Relaxed structures from a DFT study of 4H-SiC (P63mc) with As on 1.56% of the Si sites (7.6×10²⁰ cm⁻³); periodic array of neutral dopants, site beside 4 C (quasi-cubic), at the undoped r2SCAN lattice

They can include metastable forms, forms that only their symmetry keeps from distorting, and reference structures, such as a clean host or a free molecule. Many lattices were held, and may come from another functional.

A doped cell (1 As, 64 C and 63 Si atoms), relaxed in r2SCAN on the undoped crystal's lattice:
128
Lattice="0 0 10.0772 12.3113 0 0 -6.1556 10.6619 0" pbc="T T T"
As 0 0 0.006
Si -1.544 2.694 0.008
Si 1.544 2.694 0.008
Si 4.619 2.667 0.002
Si 7.692 2.667 0.002
Si -3.076 5.332 0.001
Si 0 5.337 0.001
Si 3.076 5.332 0.001
Si 6.156 5.328 0.002
Si -4.594 7.977 0.008
Si -1.534 7.994 0.001
Si 1.534 7.994 0.001
Si 4.594 7.977 0.008
Si -3.05 10.652 0.008
Si 0 10.66 0.001
Si 3.05 10.652 0.008
C 0 0 1.938
C 3.079 0 1.89
C 6.156 0 1.888
C 9.232 0 1.89
C -1.539 2.666 1.89
C 1.539 2.666 1.89
C 4.617 2.666 1.889
C 7.694 2.666 1.889
C -3.078 5.331 1.888
C 0 5.332 1.889
C 3.078 5.331 1.888
C 6.156 5.331 1.889
C -4.616 7.996 1.89
C -1.538 7.996 1.889
C 1.538 7.996 1.889
C 4.616 7.996 1.89
Si 0 1.803 2.536
Si 3.082 1.779 2.522
Si 6.156 1.777 2.521
Si 9.23 1.779 2.522
Si -1.539 4.448 2.522
Si 1.539 4.448 2.522
Si 4.617 4.442 2.521
Si 7.694 4.442 2.521
Si -3.073 7.105 2.522
Si 0 7.108 2.521
Si 3.073 7.105 2.522
Si 6.156 7.104 2.522
Si -4.594 9.76 2.536
Si -1.534 9.771 2.522
Si 1.534 9.771 2.522
Si 4.594 9.76 2.536
C 0 1.778 4.419
C 3.078 1.777 4.414
C 6.156 1.777 4.414
C 9.233 1.777 4.414
C -1.539 4.444 4.414
C 1.539 4.444 4.414
C 4.617 4.443 4.414
C 7.695 4.443 4.414
C -3.077 7.107 4.414
C 0 7.108 4.415
C 3.077 7.107 4.414
C 6.156 7.108 4.414
C -4.616 9.773 4.419
C -1.538 9.773 4.414
C 1.538 9.773 4.414
C 4.616 9.773 4.419
Si 0 0 5.037
Si 3.083 0 5.038
Si 6.156 0.001 5.038
Si 9.228 0 5.038
Si -1.542 2.67 5.038
Si 1.542 2.67 5.038
Si 4.619 2.667 5.038
Si 7.693 2.667 5.038
Si -3.079 5.331 5.038
Si 0 5.332 5.039
Si 3.079 5.331 5.038
Si 6.156 5.329 5.038
Si -4.614 7.992 5.038
Si -1.538 7.996 5.039
Si 1.538 7.996 5.039
Si 4.614 7.992 5.038
C 0 0 6.936
C 3.081 -0.001 6.926
C 6.156 0 6.927
C 9.231 -0.001 6.926
C -1.54 2.668 6.926
C 1.54 2.668 6.926
C 4.617 2.666 6.927
C 7.694 2.666 6.927
C -3.078 5.331 6.927
C 0 5.331 6.927
C 3.078 5.331 6.927
C 6.156 5.331 6.927
C -4.615 7.994 6.926
C -1.538 7.996 6.927
C 1.538 7.996 6.927
C 4.615 7.994 6.926
Si 1.549 0.895 7.531
Si 10.762 0.895 7.531
Si 6.156 8.873 7.531
Si 4.619 0.891 7.555
Si 7.693 0.891 7.555
Si 0 3.557 7.553
Si 3.081 3.555 7.555
Si 6.156 3.554 7.557
Si 9.231 3.555 7.555
Si -1.538 6.22 7.557
Si 1.538 6.22 7.557
Si 4.617 6.217 7.555
Si 7.694 6.217 7.555
Si -3.075 8.884 7.553
Si 0 8.884 7.557
Si 3.075 8.884 7.553
C 1.575 0.909 9.439
C 10.736 0.909 9.439
C 6.156 8.843 9.439
C 4.619 0.89 9.451
C 7.692 0.89 9.451
C 0 3.555 9.451
C 3.081 3.555 9.451
C 6.156 3.554 9.452
C 9.231 3.555 9.451
C -1.539 6.219 9.452
C 1.539 6.219 9.452
C 4.617 6.216 9.451
C 7.694 6.216 9.451
C -3.077 8.885 9.451
C 0 8.885 9.452
C 3.077 8.885 9.451

A doped cell (1 As, 64 C and 63 Si atoms), relaxed in r2SCAN on the undoped crystal's lattice:
128
Lattice="0 0 10.0772 12.3113 0 0 -6.1556 10.6619 0" pbc="T T T"
Si -1.539 2.67 -0.001
Si 4.617 2.665 0.001
Si -3.077 5.332 0.001
Si -0.001 5.332 0.001
Si -4.612 7.994 -0.001
Si -1.539 7.995 0.001
Si 1.535 7.994 -0.001
C 0.038 0.022 1.873
C 3.081 0.002 1.887
C 6.153 0.002 1.887
C 9.196 0.022 1.873
C -1.539 2.666 1.89
C 1.542 2.667 1.887
C 4.617 2.665 1.889
C 7.691 2.667 1.887
C -3.078 5.331 1.889
C 0 5.331 1.889
C 3.078 5.327 1.887
C 6.155 5.327 1.887
C -4.616 7.996 1.89
C -1.539 7.996 1.889
C 1.538 7.996 1.89
C 4.617 7.953 1.873
Si 0.006 1.806 2.526
Si 3.08 1.778 2.52
Si 6.153 1.778 2.52
Si 9.227 1.806 2.526
Si -1.539 4.448 2.52
Si 1.537 4.443 2.519
Si 4.617 4.44 2.52
Si 7.696 4.443 2.519
Si -3.073 7.105 2.52
Si -0.005 7.105 2.52
Si 3.056 7.088 2.526
Si 6.177 7.088 2.526
Si -4.589 9.764 2.526
Si -1.539 9.772 2.519
Si 1.511 9.764 2.526
As 4.617 9.773 2.513
C 0 1.779 4.414
C 3.078 1.777 4.414
C 6.155 1.777 4.414
C 9.233 1.779 4.414
C -1.539 4.443 4.414
C 1.538 4.443 4.413
C 4.617 4.442 4.414
C 7.695 4.443 4.413
C -3.078 7.108 4.414
C 0 7.108 4.414
C 3.076 7.107 4.414
C 6.157 7.107 4.414
C -4.615 9.773 4.414
C -1.539 9.773 4.413
C 1.537 9.773 4.414
C 4.617 9.773 4.454
Si 3.083 0.002 5.041
Si 6.15 0.002 5.041
Si -1.539 2.67 5.043
Si 1.544 2.669 5.041
Si 4.617 2.665 5.04
Si 7.69 2.669 5.041
Si -3.078 5.331 5.04
Si 0 5.331 5.04
Si 3.077 5.325 5.041
Si 6.156 5.325 5.041
Si -4.613 7.994 5.043
Si -1.539 7.996 5.04
Si 1.535 7.994 5.043
Si 0.024 0.014 5.052
Si 9.21 0.014 5.052
Si 4.617 7.969 5.052
C 0 0 6.93
C 3.079 0 6.927
C 6.155 0 6.927
C 9.233 0 6.93
C -1.539 2.667 6.928
C 1.539 2.666 6.927
C 4.617 2.665 6.927
C 7.695 2.666 6.927
C -3.078 5.331 6.928
C 0 5.331 6.928
C 3.077 5.331 6.927
C 6.156 5.331 6.927
C -4.616 7.996 6.928
C -1.539 7.996 6.928
C 1.538 7.996 6.928
C 4.617 7.996 6.93
Si 1.545 0.892 7.557
Si 4.617 0.89 7.559
Si 7.689 0.892 7.557
Si 10.772 0.893 7.555
Si 0.001 3.556 7.559
Si 3.079 3.553 7.559
Si 6.155 3.553 7.559
Si 9.233 3.556 7.559
Si -1.539 6.219 7.559
Si 1.538 6.218 7.559
Si 4.617 6.213 7.557
Si 7.696 6.218 7.559
Si -3.076 8.885 7.559
Si -0.002 8.885 7.559
Si 3.074 8.882 7.555
Si 6.16 8.882 7.555
C 1.543 0.891 9.452
C 4.617 0.889 9.453
C 7.691 0.891 9.452
C 10.772 0.889 9.452
C 0 3.554 9.453
C 3.078 3.554 9.453
C 6.155 3.554 9.453
C 9.233 3.554 9.453
C -1.539 6.219 9.453
C 1.539 6.219 9.453
C 4.617 6.215 9.452
C 7.695 6.219 9.453
C -3.078 8.885 9.453
C 0 8.885 9.453
C 3.077 8.884 9.452
C 6.156 8.884 9.452
Si 0.006 0.004 10.047
Si 9.227 0.004 10.047
Si 4.617 7.989 10.047
Si 1.54 2.669 10.076
Si 7.694 2.669 10.076
Si 3.075 5.328 10.076
Si 6.159 5.328 10.076
Si -3.074 10.661 10.076
Si -0.004 10.661 10.076
